Relaxed structures from a DFT study of CH3CH2CH3 adsorbed on Cu(111)

They can include metastable forms and reference structures, such as a clean host or a free molecule. Learned potentials proposed many of the starting structures, and made any amorphous part.

A slab (C3Cu64H8), relaxed in rev-vdW-DF2 with the first 32 atoms held:
75
Lattice="10.2041 0 0 -5.102 8.837 0 0 0 25" pbc="T T F"
Cu 1.276 0.736 6
Cu 3.826 0.736 6
Cu 6.378 0.736 6
Cu 8.929 0.736 6
Cu 0 2.946 6
Cu 2.551 2.946 6
Cu 5.102 2.946 6
Cu 7.653 2.946 6
Cu -1.276 5.155 6
Cu 1.275 5.155 6
Cu 3.826 5.155 6
Cu 6.378 5.155 6
Cu -2.551 7.364 6
Cu 0 7.364 6
Cu 2.551 7.364 6
Cu 5.102 7.364 6
Cu 0 0 8.083
Cu 2.551 0 8.083
Cu 5.102 0 8.083
Cu 7.653 0 8.083
Cu -1.276 2.209 8.083
Cu 1.275 2.209 8.083
Cu 3.826 2.209 8.083
Cu 6.378 2.209 8.083
Cu -2.551 4.418 8.083
Cu 0 4.418 8.083
Cu 2.551 4.418 8.083
Cu 5.102 4.418 8.083
Cu -3.827 6.628 8.083
Cu -1.276 6.628 8.083
Cu 1.276 6.628 8.083
Cu 3.826 6.628 8.083
Cu 2.518 1.492 10.148
Cu 5.069 1.492 10.149
Cu 7.619 1.492 10.15
Cu 3.794 3.702 10.148
Cu 6.343 3.702 10.148
Cu -2.586 5.911 10.147
Cu -0.034 5.911 10.148
Cu 2.518 5.911 10.148
Cu 5.068 5.911 10.149
Cu -3.861 8.118 10.147
Cu -1.31 8.12 10.149
Cu 3.793 8.119 10.149
Cu -0.034 1.492 10.15
Cu -1.309 3.701 10.15
Cu 1.24 3.701 10.152
Cu 1.242 8.12 10.15
Cu 1.236 0.755 12.203
Cu 3.787 0.758 12.209
Cu 6.336 0.76 12.212
Cu 8.885 0.757 12.207
Cu -0.045 2.966 12.211
Cu 2.515 2.969 12.205
Cu 5.062 2.969 12.21
Cu 7.608 2.969 12.208
Cu -1.32 5.181 12.203
Cu 1.236 5.183 12.204
Cu 3.786 5.178 12.21
Cu 6.336 5.178 12.211
Cu -2.592 7.387 12.211
Cu -0.042 7.389 12.209
Cu 2.51 7.388 12.211
Cu 5.061 7.387 12.211
H -0.057 2.919 14.524
H 2.432 3.034 14.952
H 0.972 5.187 14.974
H 1.742 1.501 15.534
C 0.338 3.18 15.533
H -0.707 5.102 15.556
C 1.736 2.591 15.688
C 0.305 4.694 15.705
H -0.357 2.701 16.245
H 2.146 2.797 16.689
H 0.646 4.988 16.71

A slab (C3Cu64H8), relaxed in rev-vdW-DF2 with the first 32 atoms held:
75
Lattice="10.2041 0 0 -5.102 8.837 0 0 0 25" pbc="T T F"
Cu 1.276 0.736 6
Cu 3.826 0.736 6
Cu 6.378 0.736 6
Cu 8.929 0.736 6
Cu 0 2.946 6
Cu 2.551 2.946 6
Cu 5.102 2.946 6
Cu 7.653 2.946 6
Cu -1.276 5.155 6
Cu 1.275 5.155 6
Cu 3.826 5.155 6
Cu 6.378 5.155 6
Cu -2.551 7.364 6
Cu 0 7.364 6
Cu 2.551 7.364 6
Cu 5.102 7.364 6
Cu 0 0 8.083
Cu 2.551 0 8.083
Cu 5.102 0 8.083
Cu 7.653 0 8.083
Cu -1.276 2.209 8.083
Cu 1.275 2.209 8.083
Cu 3.826 2.209 8.083
Cu 6.378 2.209 8.083
Cu -2.551 4.418 8.083
Cu 0 4.418 8.083
Cu 2.551 4.418 8.083
Cu 5.102 4.418 8.083
Cu -3.827 6.628 8.083
Cu -1.276 6.628 8.083
Cu 1.276 6.628 8.083
Cu 3.826 6.628 8.083
Cu -0.034 1.492 10.15
Cu 2.518 1.492 10.148
Cu 5.069 1.492 10.149
Cu 7.619 1.492 10.15
Cu 3.794 3.702 10.148
Cu 6.344 3.702 10.148
Cu -2.586 5.912 10.147
Cu -0.034 5.912 10.148
Cu 2.519 5.912 10.148
Cu 5.069 5.911 10.149
Cu -3.86 8.119 10.147
Cu -1.31 8.12 10.148
Cu 1.242 8.12 10.15
Cu 3.793 8.12 10.149
Cu -1.309 3.701 10.15
Cu 1.241 3.701 10.152
Cu 1.236 0.756 12.203
Cu 3.787 0.759 12.209
Cu 6.336 0.76 12.212
Cu 8.886 0.758 12.208
Cu -0.044 2.967 12.211
Cu 2.516 2.97 12.204
Cu 5.063 2.97 12.21
Cu 7.609 2.97 12.208
Cu -1.32 5.182 12.202
Cu 1.236 5.184 12.202
Cu 3.787 5.179 12.209
Cu 6.336 5.179 12.211
Cu -2.592 7.388 12.211
Cu -0.042 7.39 12.209
Cu 2.511 7.389 12.21
Cu 5.062 7.388 12.211
H -0.014 2.944 14.537
H 2.474 3.159 14.924
H 0.94 5.253 14.939
H 1.853 1.609 15.539
C 0.386 3.234 15.536
H -0.727 5.118 15.546
C 1.807 2.7 15.677
C 0.301 4.749 15.686
H -0.279 2.742 16.266
H 2.224 2.937 16.668
H 0.646 5.069 16.682

A slab (C3Cu64H8), relaxed in rev-vdW-DF2 with the first 32 atoms held:
75
Lattice="10.2041 0 0 -5.102 8.837 0 0 0 25" pbc="T T F"
Cu 1.276 0.736 6
Cu 3.826 0.736 6
Cu 6.378 0.736 6
Cu 8.929 0.736 6
Cu 0 2.946 6
Cu 2.551 2.946 6
Cu 5.102 2.946 6
Cu 7.653 2.946 6
Cu -1.276 5.155 6
Cu 1.275 5.155 6
Cu 3.826 5.155 6
Cu 6.378 5.155 6
Cu -2.551 7.364 6
Cu 0 7.364 6
Cu 2.551 7.364 6
Cu 5.102 7.364 6
Cu 0 0 8.083
Cu 2.551 0 8.083
Cu 5.102 0 8.083
Cu 7.653 0 8.083
Cu -1.276 2.209 8.083
Cu 1.275 2.209 8.083
Cu 3.826 2.209 8.083
Cu 6.378 2.209 8.083
Cu -2.551 4.418 8.083
Cu 0 4.418 8.083
Cu 2.551 4.418 8.083
Cu 5.102 4.418 8.083
Cu -3.827 6.628 8.083
Cu -1.276 6.628 8.083
Cu 1.276 6.628 8.083
Cu 3.826 6.628 8.083
Cu -0.034 1.493 10.149
Cu 2.519 1.493 10.148
Cu 5.069 1.493 10.148
Cu 7.618 1.493 10.148
Cu -1.309 3.701 10.149
Cu 3.793 3.7 10.149
Cu 6.344 3.7 10.148
Cu -2.584 5.909 10.148
Cu -0.034 5.91 10.15
Cu 2.517 5.91 10.149
Cu -1.308 8.12 10.148
Cu 1.241 8.12 10.147
Cu 1.242 3.702 10.15
Cu 5.069 5.91 10.15
Cu -3.861 8.119 10.151
Cu 3.794 8.119 10.152
Cu 1.238 0.763 12.202
Cu 3.788 0.76 12.208
Cu 6.336 0.76 12.208
Cu 8.886 0.764 12.204
Cu -0.041 2.97 12.21
Cu 2.511 2.969 12.211
Cu 5.062 2.968 12.21
Cu 7.612 2.97 12.21
Cu -1.316 5.178 12.212
Cu 1.234 5.178 12.212
Cu 3.784 5.175 12.207
Cu 6.339 5.175 12.207
Cu -2.587 7.385 12.203
Cu -0.04 7.387 12.211
Cu 2.505 7.386 12.204
Cu 5.061 7.383 12.211
H 5.037 7.345 14.52
H 1.407 0.518 14.964
H 9.022 0.733 14.954
C 5.076 7.816 15.529
H -2.941 7.85 15.539
H 2.925 8.217 15.541
C -3.792 8.531 15.694
C 3.879 8.746 15.689
H 5.004 6.977 16.241
H 1.404 0.134 16.699
H 8.964 0.367 16.691

A slab (C3Cu64H8), relaxed in rev-vdW-DF2 with the first 32 atoms held:
75
Lattice="10.2041 0 0 -5.102 8.837 0 0 0 25" pbc="T T F"
Cu 1.276 0.736 6
Cu 3.826 0.736 6
Cu 6.378 0.736 6
Cu 8.929 0.736 6
Cu 0 2.946 6
Cu 2.551 2.946 6
Cu 5.102 2.946 6
Cu 7.653 2.946 6
Cu -1.276 5.155 6
Cu 1.275 5.155 6
Cu 3.826 5.155 6
Cu 6.378 5.155 6
Cu -2.551 7.364 6
Cu 0 7.364 6
Cu 2.551 7.364 6
Cu 5.102 7.364 6
Cu 0 0 8.083
Cu 2.551 0 8.083
Cu 5.102 0 8.083
Cu 7.653 0 8.083
Cu -1.276 2.209 8.083
Cu 1.275 2.209 8.083
Cu 3.826 2.209 8.083
Cu 6.378 2.209 8.083
Cu -2.551 4.418 8.083
Cu 0 4.418 8.083
Cu 2.551 4.418 8.083
Cu 5.102 4.418 8.083
Cu -3.827 6.628 8.083
Cu -1.276 6.628 8.083
Cu 1.276 6.628 8.083
Cu 3.826 6.628 8.083
Cu 5.068 1.494 10.148
Cu 7.618 1.494 10.148
Cu -1.311 3.703 10.147
Cu 1.242 3.703 10.148
Cu 3.793 3.703 10.148
Cu 6.343 3.703 10.148
Cu -2.585 5.911 10.148
Cu 5.068 5.91 10.148
Cu -1.309 8.121 10.149
Cu 1.241 8.121 10.149
Cu 3.792 8.12 10.149
Cu -0.034 1.493 10.151
Cu 2.517 1.494 10.15
Cu -0.034 5.912 10.15
Cu 2.517 5.912 10.15
Cu -3.86 8.122 10.152
Cu 1.237 0.765 12.211
Cu 3.788 0.761 12.208
Cu 6.334 0.761 12.21
Cu 8.881 0.761 12.202
Cu -0.043 2.977 12.201
Cu 2.511 2.974 12.207
Cu 5.061 2.971 12.21
Cu 7.61 2.973 12.207
Cu -1.318 5.181 12.211
Cu 1.234 5.181 12.212
Cu 3.785 5.18 12.211
Cu 6.337 5.179 12.209
Cu -2.59 7.388 12.206
Cu -0.041 7.389 12.212
Cu 2.508 7.389 12.21
Cu 5.059 7.386 12.205
H 1.146 0.94 14.533
H 8.856 0.824 14.934
H 5.217 7.516 15
C 0.739 0.693 15.54
H -0.668 2.369 15.497
H -3.317 7.61 15.606
C -0.661 1.281 15.669
C -4.331 8.018 15.734
H 1.424 1.182 16.254
H 9.123 1.092 16.67
H 5.517 7.739 16.738

A slab (C3Cu64H8), relaxed in rev-vdW-DF2 with the first 32 atoms held:
75
Lattice="10.2041 0 0 -5.102 8.837 0 0 0 25" pbc="T T F"
Cu 1.276 0.736 6
Cu 3.826 0.736 6
Cu 6.378 0.736 6
Cu 8.929 0.736 6
Cu 0 2.946 6
Cu 2.551 2.946 6
Cu 5.102 2.946 6
Cu 7.653 2.946 6
Cu -1.276 5.155 6
Cu 1.275 5.155 6
Cu 3.826 5.155 6
Cu 6.378 5.155 6
Cu -2.551 7.364 6
Cu 0 7.364 6
Cu 2.551 7.364 6
Cu 5.102 7.364 6
Cu 0 0 8.083
Cu 2.551 0 8.083
Cu 5.102 0 8.083
Cu 7.653 0 8.083
Cu -1.276 2.209 8.083
Cu 1.275 2.209 8.083
Cu 3.826 2.209 8.083
Cu 6.378 2.209 8.083
Cu -2.551 4.418 8.083
Cu 0 4.418 8.083
Cu 2.551 4.418 8.083
Cu 5.102 4.418 8.083
Cu -3.827 6.628 8.083
Cu -1.276 6.628 8.083
Cu 1.276 6.628 8.083
Cu 3.826 6.628 8.083
Cu -0.035 1.492 10.148
Cu 2.516 1.493 10.148
Cu 5.069 1.493 10.148
Cu 7.62 1.492 10.148
Cu -1.309 3.7 10.148
Cu 1.242 3.701 10.149
Cu 6.344 3.7 10.148
Cu -0.033 5.91 10.149
Cu 2.518 5.911 10.149
Cu 5.067 5.911 10.148
Cu -3.861 8.12 10.15
Cu 1.243 8.121 10.148
Cu 3.792 8.121 10.148
Cu 3.792 3.702 10.15
Cu -2.585 5.912 10.152
Cu -1.31 8.12 10.152
Cu 1.233 0.764 12.207
Cu 3.786 0.765 12.203
Cu 6.338 0.761 12.208
Cu 8.887 0.76 12.21
Cu -0.04 2.968 12.21
Cu 2.51 2.97 12.212
Cu 5.061 2.969 12.212
Cu 7.612 2.968 12.208
Cu -1.313 5.175 12.204
Cu 1.236 5.178 12.21
Cu 3.785 5.178 12.212
Cu 6.333 5.175 12.203
Cu -2.597 7.39 12.211
Cu -0.036 7.388 12.203
Cu 2.511 7.388 12.211
Cu 5.057 7.387 12.207
H -2.66 7.368 14.519
H -1.274 5.297 14.944
H -0.187 7.658 14.964
H 7.26 5.095 15.525
C -2.232 7.164 15.527
H 3.977 0.213 15.551
C -2.014 5.662 15.68
C -0.951 7.973 15.697
H -2.999 7.511 16.24
H -1.627 5.417 16.682
H -0.521 7.831 16.701
